Relaxed structures: Fm-3m ScAs(100) on Cmcm NiB(010)

5 cells of ScAs(100) on 9 of NiB(010), with [031] along [100]; the film is strained by +2.6% and +0.9% in the plane and −0.5% along its normal. The learned potential PET-MAD placed the film on the substrate, for up to three pairs of terminations. DFT then relaxed up to 6 Å on each side of the interface, with the rest of the substrate held and the rest of the film rigid, and the same atoms of each slab alone.

The interface (25 As, 54 B, 54 Ni and 25 Sc atoms), relaxed in r2SCAN+rVV10:
158
Lattice="8.7238 0 0 0 8.877 0 0 0 35.84" pbc="T T F"
Ni 0.002 0.741 6.723
Ni 2.91 0.741 6.723
Ni 5.818 0.741 6.723
Ni 0.002 3.7 6.723
Ni 2.91 3.7 6.723
Ni 5.818 3.7 6.723
Ni 0.002 6.659 6.723
Ni 2.91 6.659 6.723
Ni 5.818 6.659 6.723
B 1.454 2.22 7.133
B 4.362 2.22 7.133
B 7.27 2.22 7.133
B 1.454 5.179 7.133
B 4.362 5.179 7.133
B 7.27 5.179 7.133
B 1.454 8.138 7.133
B 4.362 8.138 7.133
B 7.27 8.138 7.133
B 1.455 0.741 8.162
B 4.363 0.741 8.162
B 7.271 0.741 8.162
B 1.455 3.7 8.162
B 4.363 3.7 8.162
B 7.271 3.7 8.162
B 1.455 6.659 8.162
B 4.363 6.659 8.162
B 7.271 6.659 8.162
Ni 2.906 2.22 8.77
Ni 5.814 2.22 8.77
Ni 8.722 2.22 8.77
Ni 2.906 5.179 8.77
Ni 5.814 5.179 8.77
Ni 8.722 5.179 8.77
Ni 2.906 8.138 8.77
Ni 5.814 8.138 8.77
Ni 8.722 8.138 8.77
Ni 1.452 0.74 10.258
Ni 4.359 0.74 10.258
Ni 7.268 0.74 10.258
Ni 1.452 3.699 10.258
Ni 4.359 3.699 10.258
Ni 7.268 3.699 10.258
Ni 1.452 6.658 10.258
Ni 4.359 6.658 10.258
Ni 7.268 6.658 10.258
B 0 2.219 10.82
B 2.908 2.219 10.82
B 5.816 2.219 10.82
B 0 5.178 10.82
B 2.908 5.178 10.82
B 5.816 5.178 10.82
B 0 8.137 10.82
B 2.908 8.137 10.82
B 5.816 8.137 10.82
B 2.908 0.742 11.819
B 5.816 0.737 11.833
B 8.718 0.739 11.826
B 2.913 3.701 11.828
B 5.815 3.699 11.816
B 8.715 3.7 11.825
B 2.914 6.657 11.826
B 5.808 6.664 11.833
B 8.72 6.66 11.821
Ni 1.449 2.233 12.398
Ni 4.37 2.22 12.397
Ni 7.266 2.205 12.402
Ni 1.457 5.177 12.397
Ni 4.37 5.189 12.404
Ni 7.254 5.192 12.391
Ni 1.46 8.134 12.391
Ni 4.36 8.136 12.411
Ni 7.263 8.14 12.412
Ni 2.893 0.732 13.865
Ni 5.826 0.734 13.903
Ni 0.011 0.751 13.901
Ni 2.935 3.736 13.888
Ni 5.822 3.708 13.869
Ni 8.681 3.677 13.883
Ni 2.923 6.642 13.91
Ni 0.005 6.677 13.866
Ni 5.783 6.672 13.922
B 1.418 2.239 14.484
B 4.392 2.243 14.47
B 7.262 2.208 14.547
B 1.463 5.172 14.471
B 7.226 5.171 14.466
B 1.469 8.144 14.462
B 4.323 8.125 14.535
B 7.277 8.155 14.534
B 4.387 5.196 14.58
B 4.306 0.75 15.421
B 7.276 6.678 15.419
B 7.331 0.714 15.545
B 1.475 0.772 15.484
B 1.413 3.713 15.461
B 4.468 3.704 15.508
B 7.183 3.688 15.513
B 1.46 6.637 15.454
B 4.322 6.68 15.594
Ni 2.905 2.281 15.867
Ni 8.705 5.187 15.867
Ni 5.776 2.098 16.021
Ni 0.083 8.107 16.004
Ni 2.821 8.156 16.045
Ni 0.014 2.233 16.077
Ni 2.858 5.111 16.058
Ni 5.895 5.276 16.068
Ni 5.773 8.236 16.062
As 5.072 0.799 18.103
As 1.514 7.882 18.133
As 6.812 6.084 18.191
Sc 4.205 6.863 18.213
Sc 7.62 0.041 18.308
Sc 2.344 1.599 18.33
Sc 5.957 3.492 18.316
As 3.256 4.253 18.269
As 8.56 2.594 18.404
Sc 0.743 5.194 18.371
As 4.159 7.003 20.939
Sc 5.045 0.768 20.982
As 2.445 1.652 20.994
Sc 8.527 2.55 21.033
As 5.902 3.439 20.992
Sc 3.3 4.336 20.997
As 0.667 5.239 21.012
Sc 6.766 6.115 20.986
Sc 1.556 7.881 20.994
As 7.659 8.759 20.982
As 5.038 0.779 23.698
Sc 2.421 1.667 23.698
As 8.527 2.555 23.698
Sc 5.91 3.442 23.698
As 3.293 4.33 23.698
Sc 0.676 5.218 23.698
As 6.783 6.106 23.698
Sc 4.166 6.993 23.698
As 1.548 7.881 23.698
Sc 7.655 8.769 23.698
Sc 5.04 0.783 26.423
As 2.42 1.668 26.398
Sc 8.53 2.558 26.423
As 5.91 3.443 26.398
Sc 3.296 4.333 26.423
As 0.675 5.219 26.398
Sc 6.785 6.109 26.423
As 4.165 6.994 26.398
Sc 1.551 7.884 26.423
As 7.655 8.77 26.398
Sc 2.421 1.674 29.02
Sc 5.911 3.449 29.02
Sc 0.677 5.225 29.02
Sc 4.166 7 29.02
Sc 7.656 8.775 29.02
As 5.041 0.783 29.195
As 8.531 2.559 29.195
As 3.296 4.334 29.195
As 6.786 6.109 29.195
As 1.552 7.885 29.195

The strained slab of Fm-3m ScAs(100) alone (25 As and 25 Sc atoms), relaxed in r2SCAN+rVV10:
50
Lattice="8.7238 0 0 0 8.877 0 0 0 24" pbc="T T F"
As 5.028 0.819 6.503
As 8.517 2.595 6.502
As 3.284 4.37 6.502
As 6.773 6.146 6.503
As 1.539 7.921 6.502
Sc 2.408 1.711 6.678
Sc 5.899 3.484 6.678
Sc 0.664 5.262 6.679
Sc 4.154 7.036 6.679
Sc 7.643 8.811 6.679
Sc 5.025 0.816 9.273
As 2.407 1.705 9.301
Sc 8.515 2.593 9.273
As 5.897 3.48 9.301
Sc 3.282 4.368 9.273
As 0.663 5.255 9.301
Sc 6.77 6.143 9.272
As 4.152 7.031 9.301
Sc 1.535 7.919 9.273
As 7.642 8.806 9.301
As 5.026 0.816 12.001
Sc 2.409 1.704 12.001
As 8.515 2.591 12.001
Sc 5.898 3.479 12.001
As 3.281 4.367 12.001
Sc 0.664 5.255 12.001
As 6.771 6.142 12.001
Sc 4.154 7.03 12.001
As 1.536 7.918 12.001
Sc 7.643 8.805 12.001
Sc 5.028 0.819 14.725
As 2.408 1.705 14.701
Sc 8.518 2.595 14.725
As 5.898 3.48 14.701
Sc 3.284 4.37 14.725
As 0.663 5.255 14.701
Sc 6.773 6.145 14.725
As 4.153 7.031 14.701
Sc 1.539 7.921 14.725
As 7.643 8.806 14.701
Sc 2.409 1.71 17.323
Sc 5.899 3.486 17.323
Sc 0.665 5.261 17.323
Sc 4.154 7.037 17.323
Sc 7.644 8.812 17.323
As 5.029 0.82 17.498
As 8.518 2.595 17.498
As 3.284 4.371 17.498
As 6.774 6.146 17.498
As 1.539 7.921 17.498
